Relaxed structures from a DFT study of Ti on Hf's site next to interstitial O in HfO2 (P21/c)

They can include metastable forms and reference structures, such as a clean host or a free molecule. Learned potentials proposed many of the starting structures, and made any amorphous part.

A periodic cell (Hf47O97Ti, charge +1, net moment 1 μB), relaxed in HSE06:
145
Lattice="-4.2463 10.3485 -5.2284 4.2463 10.3485 5.2284 11.134 -5.1742 -5.2284" pbc="T T T"
Hf 7.671 7.68 -8.848
O 6.183 6.451 -7.951
O 6.702 3.936 -7.74
O 6.652 9.1 -7.707
O 8.559 1.734 -7.094
O 3.391 6.868 -7.051
O 8.534 6.867 -7.094
Hf 5.115 2.812 -6.762
Hf -0.029 7.982 -6.738
Hf 5.076 7.97 -6.726
Hf 7.342 0.238 -6.335
Hf 2.207 5.378 -6.32
Hf 7.343 5.397 -6.311
Hf 2.226 10.577 -6.325
Hf 7.34 10.574 -6.292
O 9.037 -0.874 -6.029
O 3.918 4.275 -6.013
O 9.048 4.286 -6.016
O 3.909 9.446 -5.995
O 9.03 9.433 -5.96
O -1.175 9.475 -5.91
O 5.767 1.339 -5.359
O 10.9 6.514 -5.361
O 0.682 11.614 -5.355
O 11.034 -3.844 -5.317
O 10.889 1.359 -5.345
O 0.655 6.509 -5.344
O 5.768 6.503 -5.335
O 5.779 11.683 -5.341
O 10.908 11.693 -5.341
O 6.246 3.855 -5.113
O 1.104 9.02 -5.051
O 6.243 9.021 -5.106
O 8.086 0.927 -4.472
O 8.108 6.086 -4.456
O 2.969 6.037 -4.44
O -1.956 11.208 -4.351
O 2.991 11.239 -4.442
O 8.105 11.255 -4.442
Hf 9.753 -0.177 -4.144
Hf 4.667 4.941 -4.128
Hf 9.8 4.967 -4.142
Ti -0.284 9.967 -4.101
Hf 4.678 10.13 -4.131
Hf 9.8 10.135 -4.12
Hf 9.806 15.318 -4.14
Hf 6.89 2.39 -3.701
Hf 12.023 2.378 -3.707
Hf 1.803 7.51 -3.691
Hf 6.9 7.546 -3.694
Hf 12.037 7.55 -3.7
Hf 1.757 12.681 -3.721
Hf 6.903 12.728 -3.701
Hf 12.049 12.74 -3.719
O 8.595 -1.68 -3.391
O 3.469 3.462 -3.382
O 8.605 3.495 -3.396
O 3.496 8.632 -3.404
O 8.601 8.662 -3.379
O -1.57 8.779 -3.44
O 3.468 13.818 -3.406
O 8.617 13.841 -3.407
O -1.752 13.992 -3.263
O 0.192 11.491 -2.805
O 5.34 1.26 -2.742
O 10.46 1.261 -2.729
O 0.205 6.424 -2.728
O 5.334 6.419 -2.726
O 10.472 6.438 -2.733
O 5.335 11.607 -2.729
O 10.488 11.631 -2.746
O 5.32 16.78 -2.732
O 5.791 -1.264 -2.472
O 0.685 3.898 -2.482
O 5.788 3.896 -2.481
O 10.938 3.921 -2.501
O 0.708 9.063 -2.521
O 5.806 9.085 -2.493
O 10.927 9.101 -2.491
O 0.65 14.228 -2.496
O 5.797 14.26 -2.501
O 2.56 1.575 -1.91
O 7.669 1.687 -1.842
O 12.783 1.69 -1.828
O 2.532 6.863 -1.826
O 7.657 6.855 -1.827
O 12.8 6.871 -1.825
O 7.669 12.04 -1.843
O 2.496 12.053 -1.831
O 2.518 17.231 -1.824
Hf -0.887 2.807 -1.518
Hf 4.211 2.762 -1.502
Hf 9.363 2.809 -1.528
Hf -0.876 7.997 -1.523
Hf 4.24 7.972 -1.524
Hf 9.356 7.978 -1.519
Hf 4.215 13.148 -1.539
Hf -0.906 13.167 -1.5
Hf 1.322 0.132 -1.166
Hf 1.329 5.396 -1.082
Hf 6.458 5.376 -1.09
Hf 11.593 5.395 -1.087
Hf 1.326 10.564 -1.106
Hf 6.466 10.567 -1.095
Hf 1.334 15.733 -1.09
O 3.028 4.287 -0.783
O 8.164 4.276 -0.782
O 13.322 4.299 -0.789
O 8.159 9.443 -0.772
O 3.036 9.461 -0.804
O 3.034 14.636 -0.786
O 4.892 6.494 -0.115
O 10.027 6.506 -0.114
O 4.883 11.676 -0.126
O 5.338 3.819 0.125
O 0.184 3.893 0.134
O 10.499 3.853 0.113
O 0.241 9.032 0.104
O 5.356 9.014 0.116
O 10.489 9.033 0.125
O 0.239 14.208 0.127
O 5.353 14.192 0.113
O 0.275 19.389 0.11
O 2.516 2.076 0.366
O 2.089 6.09 0.771
O 7.215 6.064 0.786
O 12.363 6.088 0.78
O 2.079 11.242 0.774
O 7.218 11.252 0.754
O 2.108 16.445 0.775
Hf 8.915 4.95 1.09
Hf 3.79 4.976 1.084
Hf 3.775 10.135 1.062
Hf 8.916 10.142 1.089
Hf 3.796 15.307 1.088
Hf 6.031 7.537 1.515
Hf 11.138 7.551 1.528
Hf 6.014 12.712 1.507
O 2.605 8.648 1.826
O 2.608 13.831 1.836
O 7.702 8.686 1.864
O 4.458 6.425 2.496
O 4.441 11.59 2.493
O 4.924 9.079 2.722
Hf 3.337 7.962 3.698

A periodic cell (Hf47O97Ti), relaxed in HSE06:
145
Lattice="-4.2463 10.3485 -5.2284 4.2463 10.3485 5.2284 11.134 -5.1742 -5.2284" pbc="T T T"
Hf 7.755 7.6 -8.849
O 6.173 6.458 -7.953
O 6.703 3.929 -7.726
O 6.678 9.11 -7.73
O 8.517 1.726 -7.021
O 3.39 6.886 -7.04
O 8.417 7.06 -6.853
Hf 5.121 2.818 -6.766
Hf -0.054 8.005 -6.747
Hf 5.108 7.975 -6.745
Hf 7.345 0.214 -6.319
Hf 2.2 5.4 -6.314
Hf 7.345 5.41 -6.306
Hf 2.219 10.567 -6.322
Hf 7.353 10.585 -6.307
O 9.084 4.339 -6.072
O 9.062 -0.885 -6.031
O 3.913 4.291 -6.013
O -1.33 9.517 -6.026
O 3.917 9.465 -6.012
O 9.09 9.542 -6.022
O 0.662 11.67 -5.358
O 5.772 1.336 -5.349
O 10.904 1.318 -5.341
O 0.629 6.513 -5.34
O 5.755 6.505 -5.33
O 10.896 6.499 -5.333
O 5.77 11.689 -5.345
O 10.903 11.664 -5.343
O 6.242 3.852 -5.114
O 1.055 9.021 -5.12
O 6.245 9.022 -5.115
O -1.983 11.586 -4.83
O 8.078 0.873 -4.43
O 8.06 6.002 -4.386
O 2.946 6.053 -4.429
O 2.957 11.224 -4.429
O 8.081 11.232 -4.417
Hf 9.863 15.309 -4.167
Hf 9.79 -0.208 -4.144
Hf 4.66 4.958 -4.141
Hf 9.806 4.958 -4.14
Hf -0.48 10.121 -4.139
Hf 4.673 10.133 -4.14
Hf 9.806 10.147 -4.133
Hf 6.9 2.374 -3.711
Hf 12.044 2.375 -3.689
Hf 1.757 7.543 -3.697
Hf 6.904 7.543 -3.704
Hf 12.036 7.541 -3.692
O -2.481 10.82 -3.709
Hf 1.763 12.713 -3.703
Hf 6.912 12.739 -3.701
Hf 12.044 12.722 -3.717
O -1.525 8.477 -3.469
O 8.604 -1.692 -3.395
O 8.627 3.447 -3.429
O 3.469 3.461 -3.386
O 3.476 8.637 -3.412
O 8.625 8.626 -3.425
O -1.652 13.825 -3.355
O 3.478 13.815 -3.419
O 8.629 13.836 -3.413
O 5.326 1.261 -2.74
O 10.464 1.263 -2.729
O 0.217 6.402 -2.714
O 5.327 6.425 -2.725
O 10.46 6.429 -2.723
O 0.167 11.609 -2.738
O 5.333 11.61 -2.736
O 10.464 11.612 -2.729
O 5.31 16.795 -2.722
O 5.788 -1.249 -2.491
O 0.692 3.894 -2.489
O 5.791 3.909 -2.491
O 10.934 3.922 -2.499
O 0.688 9.1 -2.5
O 5.799 9.089 -2.504
O 10.936 9.091 -2.496
O 0.676 14.274 -2.5
O 5.796 14.278 -2.504
O 2.513 1.589 -1.891
O 7.644 1.711 -1.822
O 12.776 1.737 -1.802
O 2.521 6.863 -1.816
O 7.638 6.894 -1.808
O 12.788 6.873 -1.818
O 2.505 12.055 -1.824
O 7.651 12.067 -1.827
O 2.507 17.24 -1.806
Hf -0.872 2.774 -1.518
Hf 4.242 2.792 -1.529
Hf 9.362 2.805 -1.531
Hf -0.89 7.959 -1.529
Hf 4.227 7.972 -1.53
Hf 9.363 7.972 -1.529
Hf -0.906 13.167 -1.484
Hf 4.225 13.152 -1.542
Ti 1.371 0.278 -1.232
Hf 1.334 5.374 -1.081
Hf 6.457 5.394 -1.088
Hf 11.597 5.389 -1.073
Hf 1.327 10.559 -1.086
Hf 6.468 10.569 -1.104
Hf 1.33 15.731 -1.085
O 3.023 4.236 -0.767
O 8.173 4.302 -0.802
O 13.3 4.294 -0.794
O 3.045 9.466 -0.799
O 8.178 9.47 -0.807
O 3.049 14.642 -0.801
O -0.122 1.25 -0.185
O 4.878 6.496 -0.114
O 10.018 6.506 -0.106
O 4.887 11.679 -0.131
O 0.215 3.814 0.131
O 5.356 3.837 0.111
O 10.489 3.854 0.116
O 0.243 9.008 0.118
O 5.363 9.014 0.115
O 10.489 9.018 0.118
O 0.24 14.179 0.122
O 5.358 14.193 0.107
O 0.232 19.32 0.107
O 2.079 6.04 0.804
O 7.197 6.063 0.799
O 12.367 6.079 0.786
O 2.081 11.222 0.795
O 7.215 11.242 0.76
O 2.056 16.349 0.814
Hf 3.793 4.954 1.1
Hf 8.915 4.967 1.088
Hf 3.797 10.134 1.084
Hf 8.921 10.139 1.077
Hf 3.787 15.299 1.092
Hf 11.151 7.544 1.532
Hf 6.017 7.554 1.529
Hf 6.008 12.716 1.489
O 2.64 8.635 1.821
O 7.722 8.659 1.827
O 2.63 13.788 1.821
O 4.452 6.451 2.498
O 4.469 11.605 2.483
O 4.959 9.169 2.759
Hf 3.384 8 3.723

A periodic cell (Hf47O97Ti, charge -2), relaxed in HSE06:
145
Lattice="-4.2463 10.3485 -5.2284 4.2463 10.3485 5.2284 11.134 -5.1742 -5.2284" pbc="T T T"
Hf 7.774 7.554 -8.959
O 6.23 6.445 -8.007
O 6.621 3.926 -7.733
O 6.696 9.099 -7.729
O 8.607 1.75 -7.102
O 3.439 6.868 -7.056
O 8.536 6.874 -7.05
Hf 5.139 2.788 -6.777
Hf 5.153 7.953 -6.763
Hf -0.149 8.007 -6.601
Hf 7.355 0.269 -6.361
Hf 7.485 5.294 -6.36
Hf 2.225 5.396 -6.317
Hf 2.195 10.542 -6.303
Hf 7.365 10.559 -6.306
O 9.059 -0.852 -6.042
O 3.943 4.287 -6.031
O 3.95 9.454 -6.027
O 9.068 9.475 -6.027
O 9.012 4.145 -5.627
O 10.869 -3.811 -5.378
O 5.898 6.462 -5.385
O 10.905 6.511 -5.358
O 10.897 11.704 -5.377
O 5.779 1.323 -5.332
O 10.908 1.362 -5.31
O 0.695 6.461 -5.325
O 0.666 11.716 -5.342
O 5.788 11.666 -5.326
O 6.274 3.824 -5.113
O 6.262 8.995 -5.113
O 1.179 9.056 -5.094
O -1.207 8.112 -4.661
O 8.132 0.961 -4.48
O -2.177 11.291 -4.526
O 8.21 6.033 -4.385
O 3.009 6.086 -4.449
O 2.99 11.241 -4.442
O 8.102 11.226 -4.425
Hf 4.703 4.966 -4.175
Hf -0.583 10.051 -4.177
Hf 9.797 -0.203 -4.139
Hf 4.676 10.113 -4.149
Hf 9.857 10.186 -4.128
Hf 9.799 15.307 -4.144
Ti 9.685 4.875 -4.027
Hf -3.02 7.724 -3.765
Hf 6.888 2.366 -3.692
Hf 12.016 2.396 -3.678
Hf 1.738 7.545 -3.708
Hf 6.963 7.528 -3.715
Hf 11.99 7.501 -3.721
Hf 1.753 12.692 -3.707
Hf 6.902 12.71 -3.687
O 8.612 -1.686 -3.408
O 3.517 3.477 -3.442
O 3.478 8.647 -3.406
O 8.64 8.666 -3.402
O -1.644 13.82 -3.417
O 3.479 13.809 -3.397
O 8.589 13.819 -3.418
O 8.587 3.576 -3.283
O 5.361 6.437 -2.761
O -1.975 9.316 -2.78
O 5.332 1.266 -2.733
O 10.447 1.261 -2.715
O 0.187 6.432 -2.702
O 10.433 6.378 -2.742
O 0.205 11.575 -2.736
O 5.329 11.589 -2.725
O 10.479 11.61 -2.708
O 5.333 16.768 -2.7
O 5.797 -1.266 -2.48
O 0.655 3.938 -2.509
O 5.811 3.923 -2.494
O 10.902 3.905 -2.471
O 0.648 9.044 -2.474
O 5.823 9.081 -2.508
O 10.953 9.085 -2.494
O 0.671 14.253 -2.497
O 5.803 14.25 -2.488
O 7.665 1.686 -1.838
O 12.77 1.721 -1.808
O 2.446 1.873 -1.822
O 2.525 6.873 -1.835
O 7.662 6.88 -1.813
O 12.749 6.874 -1.824
O 2.515 12.043 -1.818
O 7.65 12.042 -1.813
O 2.46 17.22 -1.806
Hf -0.919 2.812 -1.549
Hf 4.229 2.817 -1.522
Hf 9.361 2.799 -1.477
Hf 4.233 7.975 -1.55
Hf 9.378 7.985 -1.525
Hf -0.888 13.132 -1.523
Hf 4.223 13.147 -1.526
Hf -0.874 8.062 -1.424
Hf 1.338 0.28 -1.163
O 3.196 -0.525 -1.093
Hf 1.322 5.407 -1.089
Hf 6.468 5.387 -1.084
Hf 11.572 5.39 -1.081
Hf 1.302 10.57 -1.081
Hf 6.466 10.553 -1.085
Hf 1.302 15.711 -1.072
O 3.054 4.333 -0.808
O 13.294 4.289 -0.793
O 3.032 9.449 -0.798
O 8.175 9.454 -0.773
O 3.054 14.656 -0.808
O 8.158 4.277 -0.746
O 4.896 6.508 -0.138
O 10.005 6.509 -0.104
O 4.895 11.672 -0.13
O 10.48 3.841 0.139
O 0.231 3.87 0.114
O 5.357 3.858 0.121
O 5.363 9.013 0.1
O 10.503 9.031 0.121
O 0.22 14.173 0.112
O 5.36 14.191 0.111
O 0.275 19.431 0.089
O 0.213 9.074 0.19
O 7.194 6.038 0.808
O 2.075 6.074 0.797
O 12.323 6.061 0.797
O 2.089 11.225 0.783
O 7.194 11.209 0.824
O 1.95 16.214 0.874
Hf 3.781 4.964 1.085
Hf 8.912 4.959 1.123
Hf 3.79 10.128 1.067
Hf 8.907 10.096 1.128
Hf 3.761 15.312 1.098
Hf 6.019 7.54 1.52
Hf 6.03 12.753 1.504
Hf 11.124 7.555 1.556
O 7.74 8.578 1.817
O 2.603 8.652 1.826
O 2.615 13.751 1.789
O 4.427 6.429 2.476
O 4.449 11.609 2.466
O 4.928 9.095 2.708
Hf 3.37 7.984 3.708

A periodic cell (Hf47O97Ti, charge +1, net moment 1 μB), relaxed in DD-r2SCAN (22% exact exchange):
145
Lattice="-4.2408 10.328 -5.2028 4.2408 10.328 5.2028 11.0645 -5.164 -5.2028" pbc="T T T"
Hf 7.608 7.66 -8.804
O 6.125 6.432 -7.908
O 6.651 3.927 -7.704
O 6.602 9.081 -7.671
O 8.486 1.743 -7.044
O 3.339 6.871 -6.997
O 8.461 6.861 -7.042
Hf 5.072 2.799 -6.728
Hf 5.033 7.948 -6.691
Hf -0.046 7.958 -6.705
Hf 7.287 0.231 -6.303
Hf 2.176 5.361 -6.289
Hf 7.286 5.378 -6.278
Hf 2.193 10.546 -6.292
Hf 7.285 10.545 -6.26
O 8.99 -0.858 -6.015
O 3.894 4.282 -6
O 8.996 4.289 -5.995
O 3.888 9.445 -5.982
O 8.98 9.426 -5.943
O -1.177 9.464 -5.894
O 10.958 -3.839 -5.285
O 5.716 1.334 -5.327
O 10.813 1.354 -5.314
O 0.629 6.494 -5.313
O 5.717 6.488 -5.303
O 10.824 6.498 -5.326
O 0.651 11.579 -5.318
O 5.728 11.656 -5.309
O 10.833 11.668 -5.309
O 6.206 3.84 -5.09
O 6.204 8.997 -5.084
O 1.092 8.997 -5.035
O 8.019 0.901 -4.431
O 2.926 6.001 -4.4
O 8.042 6.051 -4.415
O 2.947 11.192 -4.4
O 8.038 11.21 -4.402
O -1.962 11.192 -4.332
Hf 9.697 -0.178 -4.121
Hf 4.633 4.93 -4.106
Hf 9.742 4.956 -4.119
Ti -0.291 9.957 -4.088
Hf 4.645 10.109 -4.109
Hf 9.742 10.114 -4.099
Hf 9.747 15.287 -4.119
Hf 6.845 2.384 -3.681
Hf 11.951 2.373 -3.689
Hf 1.782 7.496 -3.674
Hf 6.854 7.53 -3.674
Hf 11.965 7.535 -3.68
Hf 1.736 12.657 -3.7
Hf 6.856 12.702 -3.682
Hf 11.978 12.716 -3.699
O 8.557 -1.7 -3.39
O 3.454 3.435 -3.38
O 8.565 3.465 -3.392
O 3.483 8.59 -3.405
O 8.563 8.622 -3.377
O -1.571 8.757 -3.432
O 3.454 13.768 -3.405
O 8.578 13.79 -3.408
O -1.743 13.945 -3.256
O 0.171 11.473 -2.782
O 5.299 1.251 -2.721
O 10.395 1.253 -2.71
O 0.188 6.41 -2.711
O 5.293 6.4 -2.707
O 10.406 6.419 -2.712
O 5.293 11.579 -2.71
O 10.423 11.603 -2.726
O 5.278 16.741 -2.713
O 5.761 -1.263 -2.465
O 0.681 3.889 -2.474
O 5.756 3.886 -2.472
O 10.883 3.911 -2.492
O 0.702 9.049 -2.517
O 5.776 9.065 -2.484
O 10.873 9.081 -2.483
O 0.647 14.201 -2.488
O 5.767 14.231 -2.493
O 2.534 1.576 -1.896
O 7.611 1.699 -1.812
O 12.703 1.7 -1.802
O 2.499 6.865 -1.8
O 7.6 6.857 -1.798
O 12.718 6.873 -1.797
O 2.464 12.046 -1.802
O 7.612 12.032 -1.817
O 2.486 17.212 -1.8
Hf 4.186 2.748 -1.495
Hf -0.885 2.794 -1.509
Hf 9.314 2.795 -1.519
Hf 4.216 7.949 -1.516
Hf -0.875 7.978 -1.516
Hf 9.308 7.954 -1.51
Hf -0.903 13.131 -1.493
Hf 4.191 13.115 -1.53
Hf 1.312 0.125 -1.16
Hf 1.316 5.379 -1.076
Hf 6.421 5.357 -1.084
Hf 11.531 5.378 -1.081
Hf 1.314 10.537 -1.099
Hf 6.429 10.539 -1.09
Hf 1.322 15.696 -1.085
O 3.019 4.284 -0.792
O 8.135 4.282 -0.793
O 13.268 4.306 -0.802
O 8.13 9.44 -0.786
O 3.031 9.457 -0.817
O 3.03 14.624 -0.798
O 4.86 6.478 -0.11
O 9.97 6.49 -0.107
O 4.851 11.651 -0.12
O 5.316 3.802 0.12
O 10.454 3.839 0.109
O 0.19 3.878 0.132
O 0.247 9.008 0.098
O 5.336 8.99 0.111
O 10.445 9.009 0.12
O 0.246 14.174 0.122
O 5.333 14.159 0.107
O 0.279 19.345 0.107
O 2.506 2.076 0.346
O 7.166 6.027 0.801
O 2.068 6.058 0.782
O 12.29 6.052 0.794
O 2.057 11.197 0.789
O 7.172 11.208 0.763
O 2.089 16.396 0.787
Hf 8.876 4.94 1.086
Hf 3.775 4.964 1.081
Hf 3.76 10.114 1.059
Hf 8.877 10.121 1.083
Hf 3.782 15.277 1.084
Hf 6.002 7.522 1.507
Hf 11.086 7.536 1.521
Hf 5.986 12.685 1.497
O 2.609 8.609 1.801
O 7.681 8.648 1.838
O 2.614 13.782 1.811
O 4.435 6.408 2.489
O 4.418 11.562 2.486
O 4.913 9.059 2.704
Hf 3.333 7.94 3.681

A periodic cell (Hf47O97Ti), relaxed in DD-r2SCAN (22% exact exchange):
145
Lattice="-4.2408 10.328 -5.2028 4.2408 10.328 5.2028 11.0645 -5.164 -5.2028" pbc="T T T"
Hf 7.691 7.585 -8.805
O 6.114 6.442 -7.907
O 6.655 3.921 -7.697
O 6.628 9.095 -7.696
O 8.443 1.745 -6.972
O 3.339 6.891 -6.987
O 8.341 7.067 -6.798
Hf 5.08 2.807 -6.734
Hf -0.07 7.982 -6.714
Hf 5.065 7.956 -6.71
Hf 7.292 0.211 -6.29
Hf 2.171 5.384 -6.283
Hf 7.293 5.395 -6.279
Hf 2.188 10.542 -6.291
Hf 7.299 10.56 -6.276
O 9.038 4.35 -6.061
O 9.016 -0.863 -6.02
O 3.892 4.299 -6.002
O -1.329 9.504 -6.008
O 3.896 9.466 -6
O 9.047 9.547 -6.011
O 5.723 1.335 -5.319
O 10.83 1.318 -5.309
O 0.605 6.5 -5.309
O 5.706 6.493 -5.299
O 10.822 6.488 -5.301
O 0.636 11.646 -5.327
O 5.721 11.667 -5.313
O 10.831 11.653 -5.309
O 6.205 3.842 -5.097
O 1.044 9.003 -5.099
O 6.208 9.002 -5.095
O -1.992 11.543 -4.79
O 8.013 0.851 -4.393
O 2.907 6.02 -4.39
O 7.996 5.968 -4.35
O 2.916 11.182 -4.389
O 8.015 11.187 -4.376
Hf 9.733 -0.205 -4.122
Hf 4.629 4.949 -4.121
Hf 9.748 4.951 -4.119
Hf -0.487 10.102 -4.118
Hf 4.641 10.115 -4.119
Hf 9.749 10.131 -4.112
Hf 9.806 15.284 -4.146
Hf 6.855 2.372 -3.694
Hf 11.973 2.373 -3.672
Hf 1.737 7.53 -3.68
Hf 6.86 7.529 -3.689
Hf 11.966 7.529 -3.674
O -2.488 10.788 -3.659
Hf 1.743 12.69 -3.685
Hf 6.867 12.716 -3.684
Hf 11.977 12.704 -3.701
O -1.513 8.445 -3.469
O 8.567 -1.709 -3.396
O 3.455 3.435 -3.385
O 8.591 3.419 -3.431
O 3.464 8.599 -3.413
O 8.59 8.587 -3.429
O 3.466 13.768 -3.418
O 8.593 13.787 -3.417
O -1.643 13.778 -3.35
O 5.288 1.254 -2.722
O 10.4 1.258 -2.71
O 0.203 6.386 -2.695
O 5.288 6.408 -2.708
O 10.397 6.412 -2.705
O 0.153 11.584 -2.718
O 5.293 11.584 -2.717
O 10.402 11.587 -2.712
O 5.27 16.757 -2.703
O 5.76 -1.247 -2.484
O 0.688 3.885 -2.48
O 5.761 3.9 -2.486
O 10.881 3.915 -2.492
O 0.684 9.083 -2.493
O 5.771 9.071 -2.498
O 10.883 9.074 -2.489
O 0.672 14.246 -2.492
O 5.768 14.249 -2.496
O 2.484 1.595 -1.866
O 7.589 1.725 -1.797
O 12.695 1.754 -1.776
O 2.492 6.865 -1.791
O 7.583 6.897 -1.785
O 12.706 6.88 -1.79
O 2.475 12.05 -1.796
O 7.596 12.061 -1.802
O 2.477 17.221 -1.783
Hf -0.869 2.765 -1.508
Hf 4.214 2.778 -1.522
Hf 9.315 2.795 -1.524
Hf -0.886 7.94 -1.521
Hf 4.205 7.952 -1.523
Hf 9.316 7.952 -1.522
Hf -0.906 13.137 -1.475
Hf 4.202 13.122 -1.532
Ti 1.353 0.26 -1.219
Hf 1.323 5.358 -1.074
Hf 6.421 5.378 -1.084
Hf 11.537 5.375 -1.069
Hf 1.316 10.535 -1.082
Hf 6.432 10.543 -1.1
Hf 1.319 15.696 -1.079
O 3.016 4.24 -0.776
O 8.145 4.311 -0.816
O 13.251 4.307 -0.808
O 3.042 9.466 -0.813
O 8.151 9.469 -0.823
O 3.045 14.633 -0.814
O -0.129 1.254 -0.169
O 4.848 6.483 -0.109
O 9.964 6.494 -0.101
O 4.856 11.656 -0.124
O 0.222 3.805 0.127
O 5.336 3.825 0.106
O 10.445 3.844 0.11
O 0.249 8.988 0.112
O 5.345 8.992 0.108
O 10.445 8.997 0.112
O 0.246 14.151 0.117
O 5.339 14.16 0.103
O 0.256 19.299 0.09
O 2.059 6.009 0.818
O 7.152 6.03 0.81
O 12.296 6.046 0.8
O 2.06 11.179 0.809
O 7.17 11.199 0.77
O 2.035 16.297 0.829
Hf 3.779 4.945 1.096
Hf 8.876 4.959 1.083
Hf 3.784 10.116 1.077
Hf 8.883 10.12 1.071
Hf 3.774 15.271 1.088
Hf 5.991 7.539 1.519
Hf 11.099 7.531 1.525
Hf 5.982 12.689 1.485
O 2.648 8.597 1.794
O 7.704 8.621 1.801
O 2.638 13.74 1.794
O 4.432 6.434 2.491
O 4.446 11.575 2.481
O 4.951 9.149 2.735
Hf 3.381 7.981 3.702

A periodic cell (Hf47O97Ti, charge -2), relaxed in DD-r2SCAN (22% exact exchange):
145
Lattice="-4.2408 10.328 -5.2028 4.2408 10.328 5.2028 11.0645 -5.164 -5.2028" pbc="T T T"
Hf 7.708 7.539 -8.915
O 6.172 6.426 -7.964
O 6.563 3.91 -7.702
O 6.645 9.08 -7.694
O 8.531 1.757 -7.055
O 3.388 6.868 -7.004
O 8.463 6.87 -7.002
Hf 5.091 2.776 -6.74
Hf 5.111 7.928 -6.727
Hf -0.165 7.984 -6.568
Hf 7.297 0.262 -6.327
Hf 7.445 5.263 -6.338
Hf 2.192 5.379 -6.283
Hf 2.163 10.516 -6.268
Hf 7.307 10.533 -6.274
O 9.008 -0.836 -6.024
O 3.915 4.292 -6.014
O 3.923 9.447 -6.008
O 9.018 9.472 -6.011
O 8.961 4.129 -5.59
O 5.849 6.443 -5.355
O 10.792 -3.805 -5.346
O 5.726 1.32 -5.298
O 10.832 1.358 -5.278
O 0.669 6.446 -5.291
O 10.818 6.487 -5.317
O 5.737 11.642 -5.293
O 0.635 11.687 -5.305
O 10.823 11.685 -5.338
O 6.236 3.812 -5.094
O 1.16 9.032 -5.071
O 6.221 8.972 -5.092
O -1.217 8.098 -4.622
O -2.186 11.261 -4.5
O 8.069 0.945 -4.443
O 8.149 6.006 -4.352
O 2.968 6.054 -4.408
O 2.948 11.2 -4.4
O 8.035 11.183 -4.385
Hf 4.672 4.958 -4.155
Hf -0.593 10.036 -4.151
Hf 9.737 -0.202 -4.115
Hf 4.642 10.094 -4.126
Hf 9.795 10.166 -4.105
Hf 9.737 15.279 -4.122
Ti 9.635 4.871 -4.002
Hf 6.845 2.366 -3.67
Hf 11.945 2.391 -3.658
Hf 1.716 7.531 -3.688
Hf 6.916 7.51 -3.7
Hf 11.917 7.488 -3.698
Hf -3.032 7.709 -3.741
Hf 1.729 12.668 -3.685
Hf 6.852 12.685 -3.668
O 8.568 -1.7 -3.403
O 3.501 3.45 -3.438
O 3.46 8.61 -3.402
O 8.597 8.63 -3.398
O -1.635 13.774 -3.41
O 3.461 13.763 -3.392
O 8.544 13.773 -3.416
O 8.541 3.557 -3.266
O -1.99 9.316 -2.752
O 5.292 1.262 -2.711
O 10.381 1.255 -2.694
O 0.168 6.418 -2.682
O 5.319 6.422 -2.742
O 10.365 6.365 -2.716
O 0.186 11.549 -2.712
O 5.284 11.564 -2.704
O 10.414 11.584 -2.691
O 5.286 16.736 -2.674
O 5.764 -1.263 -2.469
O 0.648 3.932 -2.5
O 5.779 3.916 -2.484
O 10.847 3.9 -2.463
O 0.635 9.028 -2.468
O 5.792 9.063 -2.5
O 10.895 9.068 -2.484
O 0.664 14.225 -2.486
O 5.769 14.224 -2.478
O 7.609 1.695 -1.809
O 12.688 1.733 -1.779
O 2.417 1.879 -1.799
O 2.492 6.877 -1.806
O 7.606 6.879 -1.788
O 12.667 6.878 -1.797
O 2.48 12.038 -1.786
O 7.591 12.032 -1.787
O 2.428 17.201 -1.782
Hf -0.919 2.802 -1.539
Hf 4.203 2.804 -1.512
Hf 9.309 2.791 -1.465
Hf 4.208 7.954 -1.54
Hf 9.326 7.965 -1.514
Hf -0.889 13.099 -1.512
Hf 4.195 13.117 -1.515
Hf -0.873 8.038 -1.418
Hf 1.327 0.274 -1.157
O 3.182 -0.526 -1.096
Hf 1.309 5.391 -1.081
Hf 6.429 5.372 -1.076
Hf 11.507 5.376 -1.072
Hf 1.287 10.542 -1.071
Hf 6.426 10.527 -1.079
Hf 1.289 15.678 -1.065
O 3.047 4.337 -0.816
O 13.235 4.298 -0.804
O 3.026 9.448 -0.809
O 8.142 9.451 -0.781
O 3.045 14.646 -0.816
O 8.125 4.283 -0.749
O 4.863 6.494 -0.13
O 9.946 6.498 -0.092
O 4.862 11.649 -0.122
O 5.335 3.844 0.118
O 10.432 3.831 0.136
O 0.234 3.858 0.11
O 5.34 8.991 0.096
O 10.458 9.012 0.119
O 0.223 14.138 0.109
O 5.336 14.16 0.107
O 0.276 19.393 0.085
O 0.227 9.049 0.184
O 2.053 6.039 0.813
O 7.144 6.008 0.823
O 12.25 6.033 0.811
O 2.065 11.184 0.798
O 7.146 11.169 0.838
O 1.931 16.176 0.884
Hf 3.766 4.954 1.084
Hf 8.87 4.953 1.123
Hf 3.774 10.11 1.064
Hf 8.866 10.081 1.126
Hf 3.742 15.287 1.095
Hf 5.99 7.527 1.515
Hf 6.002 12.73 1.498
Hf 11.069 7.544 1.552
O 7.718 8.544 1.795
O 2.608 8.614 1.803
O 2.615 13.709 1.767
O 4.404 6.413 2.473
O 4.426 11.584 2.461
O 4.915 9.078 2.691
Hf 3.363 7.965 3.693
